Relaxed structures from a DFT study of Ti on Y's site in YAl3N4 (Cm)

They can include metastable forms and reference structures, such as a clean host or a free molecule. Learned potentials proposed many of the starting structures, and made any amorphous part.

A periodic cell (Al27N36TiY8, net moment 1 μB), relaxed in DD-RSH-CAM:
72
Lattice="0 -9.8123 0 9.1326 0 5.0285 -8.6343 -4.9061 5.0669" pbc="T T T"
N 0.128 -8.319 1.259
N 0.144 -4.906 1.308
N 0.13 -1.491 1.259
Al 1.833 -8.216 2.053
Al 1.843 -4.904 2.069
Al 1.834 -1.591 2.054
Al -1.332 -8.216 2.423
Al -1.329 -4.908 2.427
Al -1.33 -1.6 2.422
N 4.748 -8.19 3.449
N -1.2 -6.559 3.404
N 4.718 -4.908 3.425
N -1.198 -3.256 3.403
N 4.747 -1.627 3.448
N -1.219 -9.814 3.454
N 1.293 -8.179 3.926
N 1.291 -4.902 3.94
N 1.295 -1.626 3.927
N -4.64 -9.808 3.964
N -4.646 -6.524 3.98
N -4.645 -3.28 3.979
Al 0.404 -6.543 4.442
Al 6.335 -4.903 4.449
Al 0.405 -3.261 4.443
Al -5.529 -11.448 4.477
Al 0.398 -9.809 4.457
Al -5.529 -8.171 4.477
Al 6.365 -8.185 4.47
Al -5.562 -4.903 4.516
Al 6.365 -1.621 4.47
Y 3.224 -8.17 5.035
Y -2.689 -6.534 5.04
Y 3.217 -4.906 5.037
Y -2.688 -3.279 5.04
Y 3.225 -1.64 5.035
Y -8.616 -11.487 5.065
Y -2.712 -9.813 5.053
Y -8.617 -8.135 5.066
N -2.569 -11.46 6.384
N 3.341 -9.812 6.369
N -2.568 -8.166 6.384
N 3.329 -6.529 6.399
N -2.534 -4.906 6.409
N 3.33 -3.282 6.399
N -5.837 -11.46 6.525
N 0.098 -9.81 6.502
N -5.838 -8.159 6.525
N 6.012 -8.175 6.505
N 0.107 -6.545 6.502
N -5.782 -4.903 6.546
N 6.013 -4.905 6.5
N 0.107 -3.264 6.503
N 6.013 -1.633 6.504
Al -0.862 -11.446 7.134
Al 5.045 -9.81 7.12
Al -0.861 -8.175 7.133
Al 5.044 -6.533 7.131
Al 5.045 -3.275 7.13
Al -0.825 -4.904 7.156
Al -4.031 -11.463 7.514
Al 1.87 -9.815 7.495
Al -4.031 -8.166 7.513
Al 1.852 -6.541 7.517
Al -4.021 -4.909 7.515
Al 1.853 -3.276 7.516
N 1.994 -11.445 8.482
N 1.993 -8.185 8.482
N 1.885 -4.908 8.579
N -1.409 -11.441 9.008
N -1.409 -8.176 9.007
N -1.297 -4.902 9.06
Ti 0.504 -4.905 10.082

A periodic cell (Al27N36TiY8, net moment 1 μB), relaxed in DD-RSH-CAM:
72
Lattice="0 -9.8123 0 9.1326 0 5.0285 -8.6343 -4.9061 5.0669" pbc="T T T"
Y 0.021 -3.192 0.013
N 0.126 -8.364 1.25
N 0.145 -4.908 1.293
N 0.143 -1.449 1.253
Al 1.815 -8.24 2.052
Al 1.838 -4.904 2.066
Al 1.826 -1.57 2.058
Al -1.311 -8.233 2.42
Al -1.32 -4.907 2.418
Al -1.304 -1.582 2.416
N -1.194 -6.563 3.394
N 4.714 -4.908 3.425
N -1.191 -3.249 3.394
N -1.223 -9.815 3.472
N 4.752 -8.187 3.458
N 4.756 -1.623 3.456
N 1.294 -8.182 3.935
N 1.293 -4.905 3.94
N 1.298 -1.624 3.939
N -4.639 -9.81 3.968
N -4.641 -6.524 3.984
N -4.641 -3.284 3.984
Al 0.407 -6.547 4.436
Al 6.337 -4.901 4.449
Al 0.411 -3.261 4.433
Al -5.528 -11.45 4.481
Al 0.397 -9.811 4.471
Al -5.528 -8.172 4.48
Al 6.356 -8.161 4.481
Al -5.546 -4.905 4.54
Al 6.36 -1.639 4.482
Y 3.219 -8.172 5.039
Y -2.682 -6.538 5.033
Y 3.215 -4.904 5.036
Y -2.682 -3.277 5.032
Y 3.225 -1.645 5.038
Y -8.614 -11.523 5.076
Y -2.719 -9.811 5.064
N -2.571 -11.465 6.387
N 3.343 -9.814 6.368
N -2.57 -8.16 6.388
N 3.33 -6.527 6.401
N -2.534 -4.906 6.401
N 3.329 -3.286 6.403
N -5.847 -11.467 6.525
N 0.094 -9.811 6.515
N -5.841 -8.155 6.523
N 6.012 -8.175 6.503
N 0.108 -6.541 6.507
N 6.013 -4.904 6.503
N 0.11 -3.267 6.506
N 6.017 -1.632 6.503
N -5.76 -4.904 6.558
Al -0.866 -11.446 7.143
Al 5.046 -9.811 7.123
Al -0.866 -8.176 7.143
Al 5.045 -6.531 7.135
Al -0.827 -4.903 7.127
Al 5.046 -3.277 7.134
Al -4.038 -11.466 7.512
Al 1.875 -9.815 7.5
Al -4.036 -8.161 7.515
Al 1.857 -6.556 7.518
Al -4.015 -4.904 7.519
Al 1.856 -3.263 7.52
N 1.997 -11.443 8.485
N 1.996 -8.187 8.485
N 1.893 -4.912 8.598
N -1.409 -11.437 9.015
N -1.408 -8.176 9.016
N -1.3 -4.897 9.061
Ti 0.455 -4.913 9.939

A periodic cell (Al27N36TiY8, charge -1), relaxed in DD-RSH-CAM:
72
Lattice="0 -9.8123 0 9.1326 0 5.0285 -8.6343 -4.9061 5.0669" pbc="T T T"
N 0.143 -4.904 1.246
N 0.155 -8.396 1.301
N 0.155 -1.414 1.3
Al 1.821 -4.904 2.039
Al 1.821 -8.253 2.063
Al 1.82 -1.553 2.064
Al -1.285 -8.244 2.418
Al -1.299 -4.907 2.39
Al -1.285 -1.568 2.419
N 4.773 -8.191 3.445
N -1.182 -6.561 3.381
N 4.702 -4.907 3.428
N -1.185 -3.251 3.382
N 4.767 -1.625 3.448
N -1.222 -9.812 3.498
N 1.295 -4.903 3.923
N -4.622 -9.808 3.962
N 1.322 -8.185 3.96
N -4.634 -6.525 3.979
N -4.635 -3.283 3.98
N 1.319 -1.621 3.96
Al 0.417 -6.55 4.425
Al 6.34 -4.902 4.445
Al 0.415 -3.257 4.423
Al -5.523 -11.444 4.476
Al 0.409 -9.809 4.48
Al -5.523 -8.176 4.476
Al 6.396 -8.16 4.452
Al -5.547 -4.906 4.538
Al 6.391 -1.65 4.456
Y 3.251 -8.165 5.04
Y -2.671 -6.544 5.016
Y 3.204 -4.907 5.044
Y -2.672 -3.272 5.017
Y 3.248 -1.648 5.045
Y -8.607 -11.601 5.057
Y -2.717 -9.812 5.073
Y -8.604 -8.021 5.064
N -2.571 -11.469 6.386
N 3.359 -9.811 6.363
N -2.571 -8.157 6.389
N 3.327 -6.53 6.408
N -2.537 -4.908 6.371
N 3.322 -3.287 6.413
N -5.834 -11.466 6.519
N 0.098 -9.81 6.514
N -5.835 -8.153 6.518
N 6.027 -8.178 6.494
N 0.099 -6.544 6.471
N 6.011 -4.904 6.5
N 0.099 -3.265 6.47
N 6.024 -1.631 6.494
N -5.738 -4.904 6.561
Al -0.865 -11.445 7.141
Al 5.063 -9.81 7.117
Al -0.864 -8.177 7.143
Al 5.05 -6.532 7.129
Al -0.828 -4.905 7.091
Al 5.047 -3.278 7.13
Al 1.832 -13.064 7.545
Al -4.039 -11.465 7.511
Al 1.887 -9.813 7.502
Al -4.041 -8.162 7.511
Al 1.84 -6.567 7.536
Al -4.001 -4.909 7.507
N 2.02 -11.419 8.475
N 2.017 -8.206 8.475
N 1.909 -4.918 8.566
N -1.418 -11.415 9.002
N -1.414 -8.199 9.005
N -1.309 -4.91 9
Ti 0.441 -4.893 9.818
